Relaxed structures from a DFT study of the reaction Ru(dmbd)(CO)3 → Ru(dmbd)(CO)2* + CO (neutral ligand's displacement; dmbd = 2,3-dimethylbutadiene) on hydroxylated α-Al2O3(0001), with 15.3 bridging OH per nm²

They can include metastable forms and reference structures, such as a clean host or a free molecule. Learned potentials proposed many of the starting structures, and made any amorphous part.

A slab (Al49C9H31O87Ru), relaxed in r2SCAN+rVV10 with the first 35 atoms held:
177
Lattice="12.5758 0 0 -6.2879 10.891 0 0 0 27.5" pbc="T T F"
Al 0.001 0 6
Al 8.085 1.556 6
Al 3.594 3.112 6
Al -0.897 4.668 6
Al 7.187 6.224 6
Al 2.696 7.78 6
Al -1.796 9.335 6
O 11.002 0.59 6.137
O 1.299 1.069 6.137
O 3.871 1.453 6.137
O 6.511 2.146 6.137
O 9.383 2.625 6.137
O -0.621 3.009 6.137
O 2.019 3.702 6.137
O 4.892 4.181 6.137
O 7.464 4.565 6.137
O -2.472 5.258 6.137
O 0.401 5.737 6.137
O 2.972 6.121 6.137
O 5.612 6.814 6.137
O -4.091 7.293 6.137
O -1.519 7.677 6.137
O 1.121 8.369 6.137
O 3.994 8.848 6.137
O 6.565 9.233 6.137
O -3.37 9.925 6.137
O -0.498 10.404 6.137
O 2.074 10.789 6.137
Al 5.391 1.038 7.002
Al 0.899 2.594 7.002
Al 8.984 4.149 7.002
Al 4.492 5.705 7.002
Al 0.001 7.261 7.002
Al -4.491 8.817 7.002
Al 3.594 10.373 7.002
Al 2.695 0.519 7.281
Al 10.78 2.075 7.281
Al 6.289 3.631 7.28
Al 1.797 5.187 7.28
Al -2.694 6.743 7.28
Al 5.39 8.299 7.281
Al 0.899 9.854 7.281
O 4.275 0.066 8.281
O 6.789 0.559 8.278
O 9.598 0.933 8.279
O -0.216 1.621 8.281
O 2.297 2.115 8.279
O 5.107 2.488 8.279
O 7.869 3.176 8.28
O 10.382 3.67 8.277
O 0.616 4.044 8.278
O 3.376 4.732 8.281
O 5.89 5.226 8.277
O 8.699 5.6 8.278
O -1.115 6.289 8.278
O 1.399 6.783 8.276
O 4.208 7.156 8.279
O 6.97 7.845 8.28
O -3.093 8.339 8.278
O -0.284 8.713 8.279
O 2.478 9.401 8.28
O 4.992 9.894 8.278
O -4.775 10.269 8.28
Al 3.595 3.11 9.149
Al -0.897 4.668 9.146
Al 8.086 1.553 9.151
Al 7.187 6.222 9.15
Al 2.695 7.778 9.152
Al -1.796 9.333 9.152
Al -6.287 10.889 9.153
Al 5.388 1.037 9.611
Al 0.896 2.593 9.611
Al 8.98 4.149 9.61
Al 4.489 5.707 9.611
Al -0.003 7.264 9.611
Al -4.494 8.818 9.612
Al 3.591 10.372 9.612
O 8.36 0.12 10.465
O 11.186 0.478 10.47
O 1.112 0.965 10.469
O 3.869 1.677 10.464
O 6.695 2.033 10.468
O 9.197 2.52 10.466
O -0.622 3.232 10.463
O 2.2 3.589 10.473
O 4.706 4.075 10.465
O 7.463 4.788 10.463
O -2.29 5.145 10.463
O 0.213 5.633 10.459
O 2.967 6.342 10.461
O 5.798 6.7 10.464
O 8.299 7.188 10.466
O -1.523 7.9 10.461
O 1.305 8.256 10.469
O 3.806 8.743 10.464
O 6.563 9.457 10.464
O -3.187 9.813 10.469
O -0.685 10.299 10.468
Al 2.696 0.518 11.387
Al 10.781 2.073 11.387
Al 6.292 3.63 11.383
Al 1.794 5.187 11.385
Al -2.694 6.741 11.386
Al 5.39 8.296 11.387
Al 0.9 9.851 11.39
Al 12.553 0.019 11.727
Al 8.063 1.574 11.723
Al 3.575 3.131 11.718
Al -0.924 4.687 11.71
Al 7.164 6.245 11.721
Al 2.676 7.799 11.725
Al -1.819 9.354 11.725
O 6.938 0.443 12.612
H 4.826 0.596 12.647
O 9.605 1.1 12.569
O -0.422 1.543 12.633
O 2.451 2.004 12.615
O 5.116 2.652 12.564
O 7.662 3.097 12.63
O -2.045 3.555 12.608
O 0.612 4.23 12.579
O 3.183 4.658 12.621
O 6.041 5.109 12.611
H 3.933 5.279 12.628
O 8.704 5.766 12.569
O -1.323 6.205 12.616
O 1.55 6.667 12.615
H -0.577 6.828 12.643
O 4.221 7.318 12.55
O 6.764 7.765 12.627
O -2.938 8.219 12.617
O -0.276 8.876 12.561
O 2.272 9.318 12.632
O 5.137 9.779 12.607
O -4.766 10.436 12.568
O -2.219 10.878 12.629
H 0.333 2.156 12.66
H 8.416 3.711 12.651
H 7.516 8.38 12.652
H 3.029 9.928 12.655
H 7.334 0.148 13.435
H 2.852 1.701 13.434
H -1.637 3.268 13.428
H 6.452 4.823 13.431
H -2.534 7.937 13.442
H 5.504 9.485 13.444
H 9.772 1.36 13.474
H 5.307 2.895 13.469
H 0.708 4.597 13.459
H 8.873 6.04 13.47
H 1.93 6.383 13.451
H 4.402 7.514 13.469
H -0.111 9.085 13.48
H -4.597 10.68 13.477
H 2.338 3.99 14.579
H 0.779 3.533 15.416
O -0.658 7.328 15.408
C 1.77 3.965 15.504
O 4.073 7.178 15.557
H 4.4 3.85 15.712
C 0.204 6.732 15.87
C 3.135 6.666 15.977
H 4.136 2.38 16.649
C 3.986 3.465 16.645
C 2.518 3.767 16.711
Ru 1.628 5.796 16.76
H -0.214 3.784 17.094
H 4.552 3.884 17.475
C 0.417 4.288 17.816
C 1.805 3.93 17.935
C 1.698 6.932 18.287
H -0.091 4.554 18.736
O 1.727 7.578 19.234
C 2.454 3.791 19.28
H 3.492 4.12 19.289
H 2.434 2.74 19.585
H 1.905 4.357 20.031

A slab (Al49C9H31O87Ru), relaxed in r2SCAN+rVV10 with the first 35 atoms held:
177
Lattice="12.5758 0 0 -6.2879 10.891 0 0 0 27.5" pbc="T T F"
Al 0.001 0 6
Al 8.085 1.556 6
Al 3.594 3.112 6
Al -0.897 4.668 6
Al 7.187 6.224 6
Al 2.696 7.78 6
Al -1.796 9.335 6
O 11.002 0.59 6.137
O 1.299 1.069 6.137
O 3.871 1.453 6.137
O 6.511 2.146 6.137
O 9.383 2.625 6.137
O -0.621 3.009 6.137
O 2.019 3.702 6.137
O 4.892 4.181 6.137
O 7.464 4.565 6.137
O -2.472 5.258 6.137
O 0.401 5.737 6.137
O 2.972 6.121 6.137
O 5.612 6.814 6.137
O -4.091 7.293 6.137
O -1.519 7.677 6.137
O 1.121 8.369 6.137
O 3.994 8.848 6.137
O 6.565 9.233 6.137
O -3.37 9.925 6.137
O -0.498 10.404 6.137
O 2.074 10.789 6.137
Al 5.391 1.038 7.002
Al 0.899 2.594 7.002
Al 8.984 4.149 7.002
Al 4.492 5.705 7.002
Al 0.001 7.261 7.002
Al -4.491 8.817 7.002
Al 3.594 10.373 7.002
Al 2.696 0.519 7.281
Al 10.78 2.075 7.281
Al 6.289 3.631 7.281
Al 1.797 5.187 7.28
Al -2.694 6.743 7.281
Al 5.39 8.299 7.281
Al 0.899 9.854 7.281
O 4.275 0.065 8.281
O 6.789 0.559 8.279
O 9.598 0.933 8.28
O -0.216 1.621 8.281
O 2.297 2.115 8.278
O 5.107 2.489 8.277
O 7.868 3.177 8.281
O 10.382 3.67 8.277
O 0.615 4.044 8.278
O 3.377 4.733 8.28
O 5.89 5.227 8.278
O 8.699 5.6 8.279
O -1.115 6.289 8.278
O 1.399 6.782 8.276
O 4.208 7.156 8.279
O 6.969 7.845 8.281
O -3.094 8.339 8.277
O -0.284 8.712 8.278
O 2.48 9.401 8.28
O 4.992 9.895 8.279
O -4.775 10.268 8.279
Al 3.595 3.11 9.147
Al -0.897 4.667 9.148
Al 8.086 1.554 9.153
Al 7.188 6.222 9.151
Al 2.695 7.778 9.15
Al -1.796 9.333 9.153
Al -6.286 10.89 9.152
Al 5.389 1.036 9.611
Al 0.895 2.594 9.611
Al 8.979 4.149 9.611
Al 4.489 5.707 9.61
Al -0.003 7.264 9.611
Al -4.494 8.818 9.612
Al 3.591 10.374 9.613
O 8.36 0.121 10.465
O 11.186 0.479 10.471
O 1.112 0.965 10.466
O 3.869 1.677 10.46
O 6.694 2.033 10.468
O 9.196 2.52 10.468
O -0.623 3.232 10.465
O 2.2 3.591 10.47
O 4.706 4.075 10.463
O 7.461 4.788 10.464
O -2.29 5.145 10.464
O 0.213 5.633 10.462
O 2.971 6.344 10.463
O 5.795 6.701 10.47
O 8.297 7.188 10.467
O -1.525 7.899 10.459
O 1.308 8.258 10.463
O 3.809 8.744 10.467
O 6.564 9.457 10.465
O -3.187 9.812 10.469
O -0.686 10.298 10.466
Al 2.697 0.516 11.385
Al 10.779 2.074 11.39
Al 6.291 3.628 11.386
Al 1.792 5.188 11.386
Al -2.694 6.741 11.385
Al 5.392 8.298 11.388
Al 0.899 9.852 11.39
Al 12.555 0.022 11.724
Al 8.062 1.574 11.726
Al 3.574 3.128 11.712
Al -0.924 4.687 11.715
Al 7.164 6.244 11.723
Al 2.675 7.801 11.72
Al -1.817 9.354 11.727
O -0.272 8.874 12.549
O 6.932 0.444 12.605
O 9.604 1.099 12.57
O -0.42 1.544 12.633
O 2.447 2.001 12.603
O 5.11 2.657 12.569
O 7.661 3.097 12.629
O -2.046 3.555 12.609
O 0.613 4.229 12.581
O 3.183 4.659 12.614
O 6.037 5.111 12.61
H 3.937 5.275 12.613
O 8.705 5.766 12.567
O -1.325 6.207 12.622
O 1.552 6.668 12.606
H -0.574 6.825 12.644
O 4.214 7.323 12.571
O 6.764 7.765 12.63
O -2.939 8.22 12.615
O 2.271 9.319 12.63
O 5.144 9.779 12.613
O -4.767 10.435 12.568
O -2.221 10.878 12.628
H 4.825 0.595 12.652
H 0.332 2.16 12.652
H 8.414 3.712 12.651
H 7.519 8.378 12.651
H 3.021 9.938 12.656
H 7.297 0.151 13.443
H 2.837 1.716 13.433
H -1.647 3.277 13.437
H 6.433 4.826 13.438
H 1.934 6.395 13.443
H -2.538 7.934 13.439
H 5.547 9.491 13.436
H 9.767 1.36 13.476
H 5.274 2.921 13.474
H 0.706 4.551 13.479
H 8.878 6.024 13.472
H 4.371 7.593 13.476
H -0.072 8.999 13.476
H -4.592 10.689 13.474
H 2.315 3.827 14.504
H 3.555 5.277 14.9
H 1.052 2.755 15.263
O 0.043 7.404 15.277
C 1.851 3.475 15.418
C 0.611 6.539 15.769
C 3.59 5.454 15.969
H 4.185 6.31 16.27
C 2.655 3.296 16.595
Ru 1.543 5.203 16.786
C 3.583 4.342 16.88
H 3.209 1.318 17.161
H 1.495 1.667 17.353
C 2.494 2.088 17.468
C 0.001 4.39 17.56
H 5.391 3.775 17.854
O -0.911 3.851 17.999
C 4.474 4.326 18.086
C 1.844 6.331 18.29
H 4.764 5.339 18.361
H 2.662 2.294 18.524
H 4.013 3.852 18.951
O 2.064 6.992 19.2

A slab (Al49C9H31O87Ru), relaxed in r2SCAN+rVV10 with the first 35 atoms held:
177
Lattice="12.5758 0 0 -6.2879 10.891 0 0 0 27.5" pbc="T T F"
Al 0.001 0 6
Al 8.085 1.556 6
Al 3.594 3.112 6
Al -0.897 4.668 6
Al 7.187 6.224 6
Al 2.696 7.78 6
Al -1.796 9.335 6
O 11.002 0.59 6.137
O 1.299 1.069 6.137
O 3.871 1.453 6.137
O 6.511 2.146 6.137
O 9.383 2.625 6.137
O -0.621 3.009 6.137
O 2.019 3.702 6.137
O 4.892 4.181 6.137
O 7.464 4.565 6.137
O -2.472 5.258 6.137
O 0.401 5.737 6.137
O 2.972 6.121 6.137
O 5.612 6.814 6.137
O -4.091 7.293 6.137
O -1.519 7.677 6.137
O 1.121 8.369 6.137
O 3.994 8.848 6.137
O 6.565 9.233 6.137
O -3.37 9.925 6.137
O -0.498 10.404 6.137
O 2.074 10.789 6.137
Al 5.391 1.038 7.002
Al 0.899 2.594 7.002
Al 8.984 4.149 7.002
Al 4.492 5.705 7.002
Al 0.001 7.261 7.002
Al -4.491 8.817 7.002
Al 3.594 10.373 7.002
Al 2.696 0.519 7.281
Al 10.78 2.075 7.28
Al 6.289 3.631 7.281
Al 1.797 5.187 7.281
Al -2.694 6.743 7.281
Al 5.39 8.298 7.281
Al 0.899 9.854 7.281
O 4.275 0.065 8.28
O 6.789 0.559 8.278
O 9.598 0.933 8.279
O -0.216 1.621 8.281
O 2.297 2.115 8.279
O 5.106 2.489 8.278
O 7.868 3.177 8.279
O 10.382 3.67 8.277
O 0.615 4.044 8.278
O 3.377 4.733 8.281
O 5.89 5.227 8.278
O 8.699 5.601 8.278
O -1.114 6.289 8.279
O 1.399 6.783 8.277
O 4.208 7.157 8.279
O 6.97 7.845 8.282
O -3.093 8.338 8.278
O -0.284 8.713 8.278
O 2.479 9.401 8.28
O 4.992 9.894 8.279
O -4.775 10.268 8.28
Al 8.086 1.555 9.149
Al -0.897 4.667 9.148
Al 3.595 3.111 9.151
Al 7.186 6.222 9.153
Al 2.696 7.777 9.151
Al -1.795 9.333 9.152
Al -6.287 10.889 9.151
Al 5.387 1.038 9.61
Al 0.897 2.595 9.61
Al 8.98 4.152 9.61
Al 4.489 5.707 9.613
Al -0.002 7.262 9.611
Al -4.494 8.816 9.612
Al 3.59 10.372 9.611
O 8.36 0.121 10.464
O 11.183 0.477 10.471
O 1.111 0.965 10.467
O 3.869 1.677 10.461
O 6.693 2.034 10.467
O 9.195 2.52 10.462
O -0.622 3.231 10.463
O 2.201 3.59 10.471
O 4.705 4.077 10.467
O 7.46 4.788 10.462
O -2.286 5.147 10.461
O 0.215 5.631 10.463
O 2.97 6.344 10.463
O 5.796 6.701 10.471
O 8.297 7.187 10.468
O -1.521 7.9 10.463
O 1.305 8.259 10.463
O 3.808 8.744 10.467
O 6.563 9.457 10.466
O -3.187 9.813 10.468
O -0.685 10.299 10.466
Al 2.698 0.517 11.382
Al 10.776 2.074 11.381
Al 6.29 3.63 11.386
Al 1.797 5.187 11.393
Al -2.694 6.741 11.387
Al 5.39 8.296 11.391
Al 0.899 9.852 11.386
Al 12.554 0.018 11.722
Al 8.059 1.574 11.718
Al 3.573 3.135 11.721
Al -0.92 4.69 11.714
Al 7.166 6.244 11.728
Al 2.672 7.8 11.721
Al -1.819 9.354 11.725
O 6.936 0.443 12.609
H 4.825 0.597 12.649
O 9.6 1.103 12.574
O -0.42 1.549 12.625
O 2.452 1.996 12.606
H 0.328 2.171 12.6
O 5.113 2.655 12.568
O 7.663 3.096 12.626
O -2.054 3.557 12.589
H 8.416 3.711 12.64
O 0.614 4.217 12.576
O 3.167 4.65 12.633
O 6.043 5.109 12.614
O 8.712 5.763 12.558
O -1.319 6.209 12.625
O 1.542 6.669 12.599
H -0.566 6.824 12.643
O 4.212 7.324 12.569
O 6.763 7.766 12.631
O -2.946 8.223 12.607
O -0.276 8.877 12.565
O 2.27 9.321 12.628
O 5.144 9.782 12.618
O -4.768 10.439 12.571
O -2.219 10.877 12.629
H 3.914 5.271 12.662
H 7.521 8.375 12.651
H 3.023 9.934 12.656
H 7.331 0.154 13.434
H 2.86 1.699 13.423
H -1.69 3.297 13.437
H 6.442 4.824 13.439
H -2.57 7.93 13.44
H 5.549 9.477 13.434
H 9.734 1.403 13.473
H 5.281 2.923 13.471
H 0.761 4.51 13.477
H 8.919 5.93 13.477
H 1.912 6.425 13.451
H 4.362 7.566 13.482
H -0.098 9.116 13.474
H -4.595 10.701 13.474
H 0.953 2.651 14.533
H 11.739 1.313 15.155
O -2.307 4.758 15.4
C 1.284 2.801 15.552
H 2.356 2.922 15.656
O 2.126 6.597 15.697
C -1.276 4.61 15.882
C 1.437 5.782 16.12
C -0.601 1.226 16.218
H 12.298 0.194 16.392
C 0.517 2.161 16.578
H 11.073 1.388 16.809
Ru 0.369 4.369 16.836
H 2.827 3.333 17.521
C 0.84 2.501 17.924
C 1.916 3.442 18.096
C -0.369 5.281 18.335
H -0.956 1.756 18.883
C 0.096 1.941 19.098
H 2.073 3.813 19.103
O -0.78 5.808 19.267
H 0.548 0.99 19.397
H 0.162 2.615 19.952

A slab (Al49C9H31O87Ru), relaxed in r2SCAN+rVV10 with the first 35 atoms held:
177
Lattice="12.5758 0 0 -6.2879 10.891 0 0 0 27.5" pbc="T T F"
Al 0.001 0 6
Al 8.085 1.556 6
Al 3.594 3.112 6
Al -0.897 4.668 6
Al 7.187 6.224 6
Al 2.696 7.78 6
Al -1.796 9.335 6
O 11.002 0.59 6.137
O 1.299 1.069 6.137
O 3.871 1.453 6.137
O 6.511 2.146 6.137
O 9.383 2.625 6.137
O -0.621 3.009 6.137
O 2.019 3.702 6.137
O 4.892 4.181 6.137
O 7.464 4.565 6.137
O -2.472 5.258 6.137
O 0.401 5.737 6.137
O 2.972 6.121 6.137
O 5.612 6.814 6.137
O -4.091 7.293 6.137
O -1.519 7.677 6.137
O 1.121 8.369 6.137
O 3.994 8.848 6.137
O 6.565 9.233 6.137
O -3.37 9.925 6.137
O -0.498 10.404 6.137
O 2.074 10.788 6.137
Al 5.39 1.038 7.002
Al 0.899 2.594 7.002
Al 8.984 4.149 7.002
Al 4.492 5.705 7.002
Al 0.001 7.261 7.002
Al -4.49 8.817 7.002
Al 3.594 10.373 7.002
Al 2.695 0.519 7.281
Al 10.78 2.075 7.281
Al 6.289 3.631 7.281
Al 1.797 5.187 7.281
Al -2.694 6.743 7.281
Al 5.39 8.298 7.281
Al 0.899 9.854 7.281
O 4.275 0.066 8.28
O 6.789 0.559 8.278
O 9.597 0.933 8.279
O -0.216 1.621 8.281
O 2.297 2.114 8.277
O 5.106 2.488 8.28
O 7.868 3.177 8.281
O 10.381 3.671 8.278
O 0.614 4.045 8.278
O 3.378 4.732 8.279
O 5.891 5.226 8.277
O 8.7 5.6 8.279
O -1.115 6.289 8.281
O 1.398 6.784 8.279
O 4.209 7.156 8.277
O 6.971 7.845 8.28
O -3.091 8.339 8.278
O -0.283 8.712 8.28
O 2.477 9.4 8.282
O 4.992 9.894 8.278
O -4.775 10.268 8.279
Al -1.795 9.335 9.149
Al 8.085 1.554 9.151
Al 3.594 3.11 9.15
Al -0.897 4.666 9.151
Al 7.188 6.222 9.15
Al 2.697 7.777 9.151
Al -6.287 10.889 9.153
Al 5.386 1.04 9.612
Al 0.896 2.592 9.611
Al 8.98 4.15 9.612
Al 4.491 5.705 9.61
Al -0.002 7.262 9.612
Al -4.495 8.818 9.612
Al 3.59 10.373 9.612
O 8.36 0.12 10.467
O 11.184 0.477 10.468
O 1.11 0.963 10.467
O 3.867 1.676 10.465
O 6.694 2.033 10.47
O 9.197 2.52 10.467
O -0.624 3.232 10.462
O 2.205 3.59 10.462
O 4.706 4.076 10.466
O 7.463 4.788 10.465
O -2.289 5.144 10.47
O 0.212 5.631 10.465
O 2.969 6.343 10.455
O 5.799 6.7 10.462
O 8.3 7.188 10.465
O -1.519 7.901 10.467
O 1.3 8.257 10.477
O 3.804 8.743 10.464
O 6.562 9.455 10.464
O -3.188 9.814 10.467
O -0.684 10.303 10.466
Al 2.692 0.519 11.392
Al 10.782 2.072 11.386
Al 6.289 3.63 11.388
Al 1.799 5.183 11.379
Al -2.695 6.74 11.387
Al 5.39 8.294 11.387
Al 0.9 9.854 11.389
Al 12.55 0.016 11.726
Al 8.064 1.579 11.722
Al 3.571 3.132 11.721
Al -0.918 4.686 11.724
Al 7.164 6.244 11.721
Al 2.679 7.796 11.722
Al -1.824 9.358 11.714
O 6.946 0.444 12.621
O 9.604 1.102 12.571
O -0.423 1.54 12.628
O 2.436 2.005 12.599
H 0.335 2.15 12.644
O 5.111 2.653 12.569
O 7.662 3.098 12.63
O -2.04 3.553 12.615
O 0.625 4.211 12.559
O 3.173 4.654 12.625
O 6.039 5.111 12.608
H 3.925 5.27 12.642
O 8.704 5.768 12.571
O -1.322 6.208 12.628
O 1.558 6.659 12.602
H -0.569 6.821 12.644
O 4.221 7.316 12.55
O 6.763 7.764 12.625
O -2.94 8.222 12.612
O -0.287 8.901 12.59
O 2.274 9.315 12.64
O 5.132 9.776 12.604
O -4.77 10.433 12.568
O -2.222 10.877 12.63
H 4.807 0.614 12.65
H 8.412 3.716 12.654
H 7.512 8.383 12.652
H 3.036 9.921 12.656
H 7.376 0.161 13.432
H -1.63 3.26 13.433
H 6.431 4.832 13.439
H 1.952 6.345 13.422
H -2.529 7.939 13.433
H 9.773 1.374 13.473
H 2.78 1.757 13.46
H 5.271 2.918 13.474
H 0.82 4.409 13.474
H 8.86 6.049 13.472
H 4.405 7.54 13.462
H -0.203 9.299 13.458
H 5.483 9.492 13.451
H -4.602 10.678 13.477
H 0.54 7.544 14.454
H 1.385 9.587 15.282
H -0.574 6.501 15.435
C 0.242 7.213 15.44
O 4.152 7.871 15.514
O 1.845 3.653 15.644
C 3.265 7.314 15.987
H -0.098 10.179 16.046
C 1.861 4.707 16.094
C 0.797 9.567 16.203
C 0.388 8.155 16.509
Ru 1.786 6.468 16.846
H 1.381 10.03 16.996
H -0.854 5.816 17.266
C 0.2 7.654 17.832
C -0.118 6.253 17.931
C 2.809 6.162 18.427
H -0.12 5.831 18.929
H 1.111 9.278 18.947
C 0.358 8.499 19.059
H -0.594 8.985 19.293
O 3.382 5.977 19.403
H 0.626 7.882 19.917

A slab (Al49C8H31O86Ru), relaxed in r2SCAN+rVV10 with the first 35 atoms held:
175
Lattice="12.5758 0 0 -6.2879 10.891 0 0 0 27.5" pbc="T T F"
Al 0.001 0 6
Al 8.085 1.556 6
Al 3.594 3.112 6
Al -0.897 4.668 6
Al 7.187 6.224 6
Al 2.696 7.78 6
Al -1.796 9.335 6
O 11.002 0.59 6.137
O 1.299 1.069 6.137
O 3.871 1.453 6.137
O 6.511 2.146 6.137
O 9.383 2.625 6.137
O -0.621 3.009 6.137
O 2.019 3.702 6.137
O 4.892 4.181 6.137
O 7.464 4.565 6.137
O -2.472 5.258 6.137
O 0.401 5.737 6.137
O 2.972 6.121 6.137
O 5.612 6.814 6.137
O -4.091 7.293 6.137
O -1.519 7.677 6.137
O 1.121 8.369 6.137
O 3.994 8.848 6.137
O 6.565 9.233 6.137
O -3.37 9.925 6.137
O -0.498 10.404 6.137
O 2.074 10.789 6.137
Al 5.391 1.038 7.002
Al 0.899 2.594 7.002
Al 8.984 4.149 7.002
Al 4.492 5.705 7.002
Al 0.001 7.261 7.002
Al -4.491 8.817 7.002
Al 3.594 10.373 7.002
Al 2.695 0.519 7.282
Al 10.78 2.075 7.281
Al 6.289 3.631 7.281
Al 1.797 5.187 7.28
Al -2.694 6.743 7.28
Al 5.39 8.299 7.281
Al 0.899 9.855 7.28
O 4.275 0.067 8.28
O 6.789 0.559 8.278
O 9.598 0.932 8.279
O -0.215 1.621 8.279
O 2.297 2.118 8.283
O 5.107 2.492 8.282
O 7.869 3.176 8.28
O 10.381 3.671 8.276
O 0.618 4.044 8.281
O 3.378 4.731 8.282
O 5.889 5.224 8.28
O 8.699 5.6 8.277
O -1.116 6.289 8.277
O 1.4 6.782 8.276
O 4.207 7.155 8.279
O 6.97 7.844 8.279
O -3.093 8.339 8.277
O -0.285 8.712 8.277
O 2.479 9.401 8.278
O 4.992 9.893 8.278
O -4.775 10.268 8.278
Al -0.9 4.666 9.149
Al 7.189 6.221 9.15
Al 2.694 7.779 9.148
Al 0.001 -0.001 9.152
Al 8.087 1.554 9.151
Al 3.596 3.111 9.153
Al -1.797 9.335 9.15
Al 5.39 1.037 9.612
Al 0.897 2.597 9.615
Al 8.981 4.148 9.612
Al 4.491 5.707 9.609
Al -0.006 7.266 9.607
Al -4.494 8.816 9.611
Al 3.591 10.371 9.612
O 0.202 5.631 10.449
O 8.361 0.118 10.464
O 11.186 0.474 10.469
O 1.112 0.966 10.466
O 3.869 1.679 10.462
O 6.696 2.034 10.466
O 9.198 2.518 10.466
O -0.628 3.229 10.456
O 2.216 3.6 10.483
O 4.697 4.084 10.489
O 7.462 4.786 10.459
O -2.291 5.143 10.469
O 2.971 6.329 10.466
O 5.798 6.701 10.463
O 8.3 7.186 10.464
O -1.521 7.9 10.463
O 1.306 8.259 10.457
O 3.807 8.737 10.464
O 6.564 9.456 10.463
O -3.187 9.813 10.463
O -0.684 10.298 10.464
Al 2.695 0.514 11.381
Al 10.782 2.071 11.388
Al 6.297 3.628 11.39
Al 1.767 5.197 11.369
Al -2.692 6.738 11.391
Al 5.393 8.294 11.388
Al 0.9 9.85 11.388
Al 12.553 0.016 11.727
Al 8.065 1.573 11.723
Al 3.579 3.119 11.729
Al -0.921 4.682 11.723
Al 7.168 6.244 11.718
Al 2.673 7.796 11.718
Al -1.819 9.354 11.721
O 0.638 4.205 12.522
O 6.939 0.441 12.608
O 9.606 1.097 12.569
O -0.421 1.54 12.628
O 2.448 1.999 12.609
H 0.335 2.152 12.639
O 5.121 2.651 12.564
O 7.665 3.094 12.627
O -2.039 3.552 12.614
O 6.044 5.108 12.598
H 3.949 5.291 12.632
O 8.705 5.766 12.568
O -1.315 6.206 12.627
O 1.532 6.662 12.555
H -0.559 6.819 12.637
O 4.215 7.307 12.555
O 6.763 7.762 12.623
O -2.945 8.222 12.605
H 7.516 8.376 12.649
O -0.279 8.88 12.571
O 2.272 9.312 12.629
O 5.139 9.771 12.611
O -4.767 10.435 12.565
O -2.224 10.876 12.62
H 4.818 0.598 12.656
H 8.416 3.71 12.656
O 3.202 4.663 12.723
H 3.025 9.926 12.655
H 7.321 0.165 13.444
H 2.835 1.672 13.424
H -1.649 3.273 13.446
H 6.439 4.844 13.433
H 1.83 6.438 13.446
H -2.565 7.946 13.442
H 5.526 9.477 13.439
H 9.769 1.358 13.474
H 5.308 2.87 13.477
H 0.854 4.33 13.453
H 8.855 6.018 13.479
H 4.367 7.516 13.477
H -0.121 9.154 13.474
H -4.586 10.666 13.476
Ru 3.027 4.729 15.047
H 0.225 5.098 15.116
H 1.154 6.854 15.13
C 3.509 2.938 15.336
C 4.793 5.327 15.302
H 0.475 3.334 15.499
C 0.883 4.34 15.537
C 2.157 6.73 15.531
H 2.749 7.64 15.481
O 5.83 5.716 15.628
O 3.74 1.853 15.66
C 1.651 4.659 16.709
C 2.329 5.92 16.704
H 1.524 2.688 17.531
H 3.903 7.121 17.513
C 1.741 3.704 17.86
C 3.18 6.38 17.85
H 2.719 3.707 18.34
H 3.721 5.567 18.332
H 0.995 3.972 18.615
H 2.547 6.857 18.605
